Relaxed structures from a DFT study of these cases:
- the reaction Mg(PEt3)* + PEt3(g) → Mg(PEt3)2* at a top Mg atom (originally bonded to 5 Cl) on MgCl2(10-14)
- the reaction Mg(PEt3)2* + 2 Cl* → Mg vacancy + MgCl2(PEt3)2(g) at a top Mg atom (originally bonded to 5 Cl) on MgCl2(10-14)
- the reaction Mg* + 2 Cl* → Mg vacancy + MgCl2(g) at a top Mg atom (originally bonded to 5 Cl) on MgCl2(10-14)
- the reaction Mg* + 2 Cl* + 2 PEt3(g) → Mg vacancy + MgCl2(PEt3)2(g) at a top Mg atom (originally bonded to 5 Cl) on MgCl2(10-14)
- the etch reaction MgCl2(s) + 2 PEt3(g) → MgCl2(PEt3)2(g) of bulk MgCl2 (R-3m)
- a top Mg atom (originally bonded to 5 Cl) carrying 1 PEt3 on MgCl2(10-14)
- a top Mg atom (originally bonded to 5 Cl) carrying 2 PEt3 on MgCl2(10-14)

They can include metastable forms and reference structures, such as a clean host or a free molecule. Learned potentials proposed many of the starting structures, and made any amorphous part.

A slab (C12Cl48H30Mg24P2), relaxed in r2SCAN+rVV10 with the first 18 atoms held:
116
Lattice="13.0282 0 0 -5.1109 11.9838 0 0 0 27.5" pbc="T T F"
Cl 9.892 1.832 6.002
Cl 6.869 3.83 6.003
Cl 3.846 5.826 6.003
Cl 0.823 7.823 6.002
Cl -2.2 9.82 6
Cl 7.805 11.818 6
Cl 5.068 1.102 6.438
Cl 2.045 3.099 6.439
Cl -0.978 5.096 6.438
Cl 9.027 7.093 6.437
Cl 6.004 9.091 6.437
Cl 2.981 11.088 6.437
Mg 7.574 1.609 6.532
Mg 4.551 3.606 6.533
Mg 1.528 5.603 6.533
Mg -1.496 7.6 6.531
Mg 8.51 9.597 6.531
Mg 5.486 11.595 6.531
Cl 2.505 0.512 8.932
Mg 4.959 0.944 8.887
Mg 1.925 2.945 8.915
Mg -1.114 4.911 8.935
Mg 5.901 8.925 8.914
Cl 0.423 10.492 8.924
Mg 2.883 10.943 8.907
Cl 7.426 1.402 8.96
Cl -0.517 2.507 8.96
Cl 4.412 3.395 8.962
Cl 9.457 4.491 9.022
Cl 1.376 5.391 8.957
Cl 6.467 6.494 9.044
Mg 8.921 6.9 8.95
Cl -1.644 7.371 8.958
Cl 3.443 8.506 8.96
Cl 8.369 9.363 8.961
Cl 5.347 11.379 8.953
Mg 2.444 0.439 11.425
Cl 4.893 0.823 11.379
Cl 1.865 2.839 11.408
Cl 0.908 7.941 11.419
Cl 5.826 8.891 11.423
Cl -2.124 9.945 11.416
Mg 0.337 10.381 11.406
Cl 2.78 10.834 11.42
Cl 10.013 1.938 11.5
Mg -0.658 2.402 11.49
Cl -1.154 4.841 11.453
Cl 3.949 6.002 11.531
Cl 8.898 6.799 11.491
Mg 3.388 8.431 11.455
Cl 7.922 11.935 11.468
Mg 9.418 4.266 11.583
Mg 6.447 6.463 11.563
Cl 6.954 4.069 11.92
H 6.026 1.285 13.722
Mg 0.739 7.74 13.821
Mg -2.255 9.751 13.826
Cl 2.475 0.29 13.932
H 7.458 0.273 13.913
Cl 0.23 10.221 13.945
Mg 7.894 11.849 13.877
H 7.607 2.007 14.012
Cl -0.416 2.338 13.988
Mg 3.834 5.913 13.951
Cl 3.205 8.368 13.975
Cl 9.457 4.055 14.136
Cl 6.254 6.717 14.06
C 6.953 1.169 14.28
Cl -1.581 7.512 14.349
Cl 1.509 5.593 14.507
Cl 8.516 9.626 14.53
Cl 4.624 3.789 14.606
Mg 6.976 4.449 14.58
Cl 5.625 11.683 14.561
Mg 10.312 1.974 15.265
H -1.124 5.026 15.706
C 6.688 1.101 15.777
H 3.398 10.686 15.766
H 6.012 0.272 16.003
H 6.214 2.017 16.137
H 0.173 0.779 16.486
H 0.85 3.26 16.479
P 8.246 0.885 16.716
Cl 7.48 4.442 16.827
C -1.423 4.97 16.755
H 10.557 5.283 16.784
C 3.267 11.035 16.792
H 2.305 10.643 17.138
H 1.753 1.11 17.192
P 11.612 3.189 17.183
C 0.682 1.277 17.316
C 0.37 2.772 17.333
H -0.655 6.912 17.254
H 5.365 10.94 17.345
H 0.51 5.618 17.516
C -0.544 5.883 17.602
H 4.482 9.445 17.618
C 4.406 10.533 17.671
H 0.362 0.774 18.228
H 0.773 3.242 18.235
H 5.656 0.912 18.375
C 7.788 1.337 18.44
H 7.67 2.423 18.434
H -0.822 5.864 18.657
H 4.255 10.803 18.719
H 9.867 3.349 18.783
C 10.937 3.151 18.889
C 6.529 0.668 18.982
H 10.914 0.972 19.031
H 1.512 11.566 19.021
H 8.646 1.107 19.075
H -1.668 3.988 19.451
C 11.188 1.842 19.632
H 12.239 1.738 19.902
H 6.328 1.018 19.997
H 10.609 1.808 20.556

A slab (C12Cl48H30Mg24P2), relaxed in r2SCAN+rVV10 with the first 18 atoms held:
116
Lattice="13.0282 0 0 -5.1109 11.9838 0 0 0 27.5" pbc="T T F"
Cl 9.892 1.832 6.002
Cl 6.869 3.83 6.003
Cl 3.846 5.826 6.003
Cl 0.823 7.823 6.002
Cl -2.2 9.82 6
Cl 7.805 11.818 6
Cl 5.068 1.102 6.438
Cl 2.045 3.099 6.439
Cl -0.978 5.096 6.438
Cl 9.027 7.093 6.437
Cl 6.004 9.091 6.437
Cl 2.981 11.088 6.437
Mg 7.574 1.609 6.532
Mg 4.551 3.606 6.533
Mg 1.528 5.603 6.533
Mg -1.496 7.6 6.531
Mg 8.51 9.597 6.531
Mg 5.486 11.595 6.531
Mg 4.946 0.937 8.905
Mg 1.909 2.916 8.939
Mg -1.101 4.893 8.946
Cl 6.455 6.517 8.941
Mg 8.933 6.905 8.918
Cl 3.441 8.513 8.948
Mg 5.902 8.952 8.898
Cl 0.429 10.495 8.933
Mg 2.883 10.95 8.906
Cl 2.505 0.495 8.979
Cl 7.416 1.4 8.96
Cl -0.519 2.486 9.004
Cl 4.393 3.382 8.962
Cl 9.478 4.502 8.99
Cl 1.377 5.373 8.962
Cl -1.633 7.366 8.958
Cl 8.372 9.369 8.959
Cl 5.347 11.391 8.956
Cl 4.889 0.816 11.431
Mg 6.409 6.475 11.41
Cl 8.852 6.79 11.438
Cl 0.926 7.925 11.422
Mg 3.386 8.432 11.435
Cl 5.819 8.866 11.404
Cl -2.075 9.906 11.395
Mg 0.353 10.38 11.416
Cl 2.79 10.832 11.424
Mg 2.412 0.394 11.502
Cl 9.963 1.996 11.482
Cl 1.855 2.807 11.457
Cl 6.874 4.003 11.471
Cl -1.142 4.829 11.479
Cl 3.92 5.971 11.464
Mg -0.689 2.326 11.572
Mg 9.451 4.319 11.561
Cl 7.93 11.898 11.582
H 6.471 1.679 13.674
H 8.263 1.667 13.769
Mg 6.812 4.135 13.835
Mg 0.792 7.728 13.825
Mg -2.242 9.654 13.794
Mg 3.81 5.84 13.873
Cl 6.24 6.489 13.944
Cl 0.279 10.197 13.947
Cl 2.462 0.123 14.006
H 7.323 0.216 14.02
Cl -0.47 2.28 14.045
Cl 3.258 8.303 13.966
Cl 9.128 4.276 14.091
Cl 5.442 11.521 14.103
Mg 7.864 11.579 14.112
C 7.342 1.287 14.215
Cl 8.504 9.269 14.186
Cl -1.489 7.47 14.439
Cl 1.531 5.545 14.492
Cl 4.629 3.672 14.623
H 3.155 10.732 15.579
Mg 11.038 1.289 15.732
C 7.239 1.574 15.711
H 7.281 2.649 15.938
H -1.558 5.08 15.881
H 6.282 1.215 16.098
H 0.877 3.452 16.176
C 3.105 11.024 16.63
Cl 7.697 11.875 16.571
P 8.615 0.827 16.673
H 9.209 4.469 16.944
H 9.555 6.191 16.897
C -1.701 4.956 16.957
H 2.071 10.883 16.959
H 5.105 10.314 17.082
C 0.656 3.276 17.231
P -1.178 3.245 17.346
C 9.876 5.243 17.331
H 0.985 2.254 17.432
H 3.834 9.125 17.357
C 4.083 10.184 17.444
H -1.035 5.669 17.45
H 2.471 4.192 17.932
H 1.113 5.306 17.879
C 1.396 4.278 18.107
H 6.07 1.316 18.389
C 8.251 1.363 18.397
H 8.348 2.454 18.389
H 9.741 5.302 18.413
H 4.059 10.444 18.505
C 6.906 0.947 18.984
H 9.073 0.995 19.018
H 1.709 11.846 19.05
H 11.628 0.923 19.211
C 11.525 3.097 19.151
H 1.223 4.104 19.171
H 10.445 3.176 19.289
H 0.097 1.712 19.661
C 12.039 1.786 19.738
H -1.06 3.958 19.662
H 6.794 1.348 19.993
H 11.771 1.702 20.793

A slab (C12Cl48H30Mg24P2), relaxed in r2SCAN+rVV10 with the first 18 atoms held:
116
Lattice="13.0282 0 0 -5.1109 11.9838 0 0 0 27.5" pbc="T T F"
Cl 9.892 1.832 6.002
Cl 6.869 3.83 6.003
Cl 3.846 5.826 6.003
Cl 0.823 7.823 6.002
Cl -2.2 9.82 6
Cl 7.805 11.818 6
Cl 5.068 1.102 6.438
Cl 2.045 3.099 6.439
Cl -0.978 5.096 6.438
Cl 9.027 7.093 6.437
Cl 6.004 9.091 6.437
Cl 2.981 11.088 6.437
Mg 7.574 1.609 6.532
Mg 4.551 3.606 6.533
Mg 1.528 5.603 6.533
Mg -1.496 7.6 6.531
Mg 8.51 9.597 6.531
Mg 5.486 11.595 6.531
Cl 2.497 0.51 8.933
Mg 4.954 0.944 8.886
Mg 1.921 2.941 8.918
Mg -1.114 4.908 8.938
Mg 5.904 8.926 8.913
Cl 0.42 10.494 8.916
Mg 2.883 10.942 8.901
Cl 7.423 1.403 8.96
Cl -0.52 2.505 8.967
Cl 4.408 3.393 8.963
Cl 9.462 4.492 9.037
Cl 1.375 5.387 8.959
Cl 6.477 6.493 9.047
Mg 8.927 6.899 8.952
Cl -1.64 7.37 8.959
Cl 3.448 8.505 8.952
Cl 8.372 9.363 8.96
Cl 5.348 11.381 8.951
Mg 2.432 0.43 11.429
Cl 4.879 0.822 11.377
Cl 1.858 2.83 11.415
Cl 0.912 7.946 11.403
Mg 3.393 8.433 11.446
Cl 5.831 8.896 11.419
Cl -2.126 9.94 11.411
Mg 0.335 10.383 11.395
Cl 2.78 10.835 11.403
Cl 10.01 1.941 11.516
Mg -0.662 2.397 11.499
Cl -1.146 4.841 11.464
Cl 3.965 6.007 11.515
Cl 8.91 6.805 11.499
Cl 7.908 11.927 11.484
Mg 9.435 4.272 11.61
Mg 6.46 6.468 11.565
Cl 6.978 4.073 11.94
H 6.261 1.196 13.545
Mg 0.752 7.757 13.805
Mg -2.252 9.734 13.821
H 7.621 0.138 13.915
Cl 2.463 0.273 13.942
H 7.841 1.873 13.91
Mg 3.853 5.916 13.931
Cl 0.232 10.228 13.927
Mg 7.886 11.827 13.894
Cl -0.437 2.322 13.999
Cl 3.216 8.381 13.963
Cl 6.258 6.726 14.057
C 7.138 1.079 14.18
Cl 9.471 4.045 14.187
Cl 1.524 5.597 14.428
Cl -1.556 7.509 14.374
Cl 8.514 9.59 14.495
Cl 4.635 3.782 14.572
Mg 6.985 4.462 14.589
Cl 5.664 11.668 14.707
Mg 10.365 1.979 15.347
C 6.75 1.122 15.651
H -0.838 4.914 15.746
H 3.36 10.693 15.824
H 6.019 0.34 15.873
H 6.286 2.073 15.918
H 1.259 1.964 16.207
H 1.44 3.69 16.428
H 10.755 5.318 16.649
P 8.208 0.91 16.737
Cl 7.423 4.481 16.849
C -1.25 4.946 16.758
C 3.197 11.057 16.841
C 1.37 2.741 16.961
H -0.457 6.882 17.239
H 2.215 10.689 17.155
P 11.598 3.209 17.316
H 2.32 2.575 17.471
H 5.271 10.907 17.47
C -0.419 5.868 17.641
H 0.628 5.563 17.67
H 4.332 9.446 17.733
C 4.289 10.536 17.767
C 0.224 2.726 17.966
H 5.434 1.382 18.078
C 7.581 1.357 18.413
H 0.113 1.728 18.398
H 7.641 2.443 18.491
H 9.587 3.555 18.546
H 0.934 11.797 18.616
C 6.162 0.893 18.726
H -0.793 5.909 18.666
H 0.434 3.405 18.8
H 4.11 10.824 18.805
C 10.614 3.347 18.859
H 8.285 0.936 19.132
H 10.526 1.187 19.153
H 10.958 4.222 19.418
C 10.693 2.098 19.734
H 5.908 1.148 19.756
H 11.668 2.009 20.212
H 9.94 2.133 20.523

A slab (C12Cl48H30Mg24P2), relaxed in r2SCAN+rVV10 with the first 18 atoms held:
116
Lattice="13.0282 0 0 -5.1109 11.9838 0 0 0 27.5" pbc="T T F"
Cl 9.892 1.832 6.002
Cl 6.869 3.83 6.003
Cl 3.846 5.826 6.003
Cl 0.823 7.823 6.002
Cl -2.2 9.82 6
Cl 7.805 11.818 6
Cl 5.068 1.102 6.438
Cl 2.045 3.099 6.439
Cl -0.978 5.096 6.438
Cl 9.027 7.093 6.437
Cl 6.004 9.091 6.437
Cl 2.981 11.088 6.437
Mg 7.574 1.609 6.532
Mg 4.551 3.606 6.533
Mg 1.528 5.603 6.533
Mg -1.496 7.6 6.531
Mg 8.51 9.597 6.531
Mg 5.486 11.595 6.531
Mg 4.948 0.938 8.909
Mg 1.911 2.917 8.939
Mg -1.102 4.888 8.94
Cl 6.457 6.519 8.941
Mg 8.934 6.906 8.918
Mg 5.904 8.956 8.899
Cl 0.43 10.495 8.929
Mg 2.886 10.953 8.914
Cl 2.509 0.496 8.981
Cl 7.417 1.4 8.961
Cl -0.513 2.485 9
Cl 4.396 3.382 8.962
Cl 9.471 4.499 8.973
Cl 1.378 5.373 8.96
Cl -1.635 7.363 8.958
Cl 3.445 8.517 8.952
Cl 8.372 9.369 8.961
Cl 5.35 11.391 8.957
Cl 4.898 0.809 11.439
Cl 9.974 1.969 11.447
Mg 6.412 6.477 11.406
Cl 8.852 6.771 11.445
Cl 0.931 7.914 11.391
Mg 3.387 8.437 11.441
Cl 5.823 8.87 11.41
Cl -2.099 9.905 11.387
Mg 0.34 10.368 11.406
Cl 2.78 10.831 11.439
Mg 2.419 0.402 11.504
Cl 1.864 2.815 11.451
Cl 6.86 3.994 11.478
Mg 9.439 4.279 11.525
Cl -1.158 4.83 11.464
Cl 3.934 5.974 11.464
Mg -0.685 2.338 11.577
Cl 7.936 11.917 11.612
Mg 6.819 4.157 13.842
Mg 0.767 7.678 13.783
Mg -2.262 9.641 13.787
Mg 3.822 5.828 13.87
Cl 0.238 10.144 13.917
Cl 2.492 0.143 14.005
Cl 6.259 6.502 13.95
Cl 3.241 8.289 13.97
H 8.11 1.318 14.135
Cl -0.457 2.364 14.051
Cl 9.132 4.139 14.051
Cl 5.465 11.63 14.119
H 6.386 0.91 14.193
Mg 7.895 11.692 14.156
Cl 8.486 9.35 14.265
Cl 1.536 5.499 14.411
Cl -1.52 7.42 14.387
Cl 4.665 3.669 14.645
C 7.271 1.107 14.802
H 2.811 11.06 15.062
H 7.068 1.993 15.416
C 2.474 11.889 15.687
Mg 11.011 1.412 15.752
H 10.565 5.434 16.085
H 1.583 11.546 16.222
H 1.148 2.803 16.326
H 4.849 10.073 16.425
Cl 12.847 0.11 16.597
H -0.007 4.976 16.616
H 8.409 4.248 16.766
P 8.921 0.185 16.92
C 10.366 5.112 17.109
H 8.395 5.984 17.064
C 1.156 3.304 17.293
P 11.294 3.542 17.348
C 4.302 10.434 17.299
H 2.083 3.877 17.36
C -0.033 4.248 17.432
C 8.866 5.043 17.357
H 3.374 9.853 17.368
H 6.206 1.538 17.593
H -2.203 5.858 17.767
H 7.501 2.681 17.94
H 1.174 2.533 18.061
C 7.004 1.779 18.297
H 0.018 4.82 18.366
H 8.631 4.864 18.408
C 7.982 0.619 18.452
H 6.093 10.79 18.466
C 5.137 10.275 18.564
H 5.35 9.219 18.744
H 2.335 11.7 18.767
H 11.616 1.086 19.065
H 9.801 2.886 19.093
C 10.868 3.131 19.092
H 8.715 0.837 19.233
H 6.536 2.016 19.254
H 4.623 10.658 19.448
C 11.672 1.98 19.688
H 10.983 4.042 19.691
H -0.302 2.241 19.783
H 11.302 1.726 20.684

A molecule (C12Cl2H30MgP2), relaxed in r2SCAN+rVV10:
47
C12Cl2H30MgP2
Mg 0.028 -0.003 -1.737
Cl 0.345 2.157 -2.361
Cl -0.218 -2.001 -2.783
P 2.145 -0.361 -0.26
C 2.12 -1.48 1.199
C 3.421 -1.61 1.983
C 3.481 -1.041 -1.318
C 3.548 -0.35 -2.678
C 2.834 1.219 0.362
C 1.903 1.892 1.365
H 1.311 -1.136 1.85
H 1.797 -2.453 0.815
H 3.734 -0.653 2.402
H 3.299 -2.308 2.813
H 4.232 -1.984 1.356
H 4.436 -0.965 -0.791
H 3.259 -2.104 -1.449
H 4.375 -0.749 -3.267
H 3.694 0.727 -2.582
H 2.629 -0.512 -3.244
H 3.829 1.052 0.786
H 2.95 1.858 -0.517
H 1.764 1.285 2.262
H 2.304 2.857 1.678
H 0.924 2.072 0.916
P -2.186 0.056 -0.376
C -3.531 0.639 -1.481
C -4.929 0.711 -0.876
C -2.749 -1.591 0.199
C -1.681 -2.304 1.023
C -2.312 1.126 1.111
C -2.153 2.606 0.77
H -3.212 1.614 -1.859
H -3.511 -0.035 -2.343
H -4.963 1.383 -0.018
H -5.642 1.084 -1.613
H -5.277 -0.27 -0.549
H -3.68 -1.489 0.765
H -2.967 -2.168 -0.703
H -2.035 -3.282 1.354
H -1.409 -1.734 1.914
H -0.782 -2.459 0.424
H -3.26 0.936 1.624
H -1.516 0.807 1.792
H -3.014 2.977 0.212
H -2.065 3.204 1.678
H -1.269 2.783 0.153

A molecule (C12Cl2H30MgP2), relaxed in r2SCAN+rVV10:
47
C12Cl2H30MgP2
Mg 0.877 0.528 -1.245
Cl 1.976 2.5 -0.983
Cl 0.536 -0.918 -2.959
P 1.94 -0.793 0.748
C 0.924 -2.062 1.605
C 0.562 -3.242 0.707
C 3.503 -1.669 0.322
C 3.539 -2.263 -1.084
C 2.488 0.312 2.105
C 1.349 1.096 2.747
H 1.46 -2.398 2.5
H 0.015 -1.558 1.947
H 1.441 -3.841 0.469
H -0.157 -3.896 1.203
H 0.125 -2.907 -0.236
H 4.296 -0.924 0.43
H 3.683 -2.433 1.086
H 2.729 -2.971 -1.255
H 3.44 -1.485 -1.842
H 4.485 -2.781 -1.25
H 3.032 -0.281 2.848
H 3.198 1.004 1.646
H 0.63 0.439 3.24
H 0.824 1.689 1.996
H 1.736 1.784 3.5
P -1.569 1.365 -0.846
C -2.928 0.226 -1.332
C -2.698 -1.219 -0.894
C -1.788 2.801 -1.97
C -1.266 2.555 -3.382
C -2.116 2.088 0.753
C -2.368 1.063 1.853
H -3.874 0.624 -0.948
H -2.982 0.27 -2.423
H -2.574 -1.305 0.187
H -1.801 -1.614 -1.373
H -3.542 -1.848 -1.182
H -2.85 3.069 -1.977
H -1.243 3.629 -1.509
H -1.484 3.412 -4.021
H -1.715 1.672 -3.839
H -0.185 2.41 -3.377
H -3.019 2.68 0.568
H -1.331 2.789 1.049
H -2.571 1.558 2.803
H -1.502 0.414 1.996
H -3.225 0.43 1.619
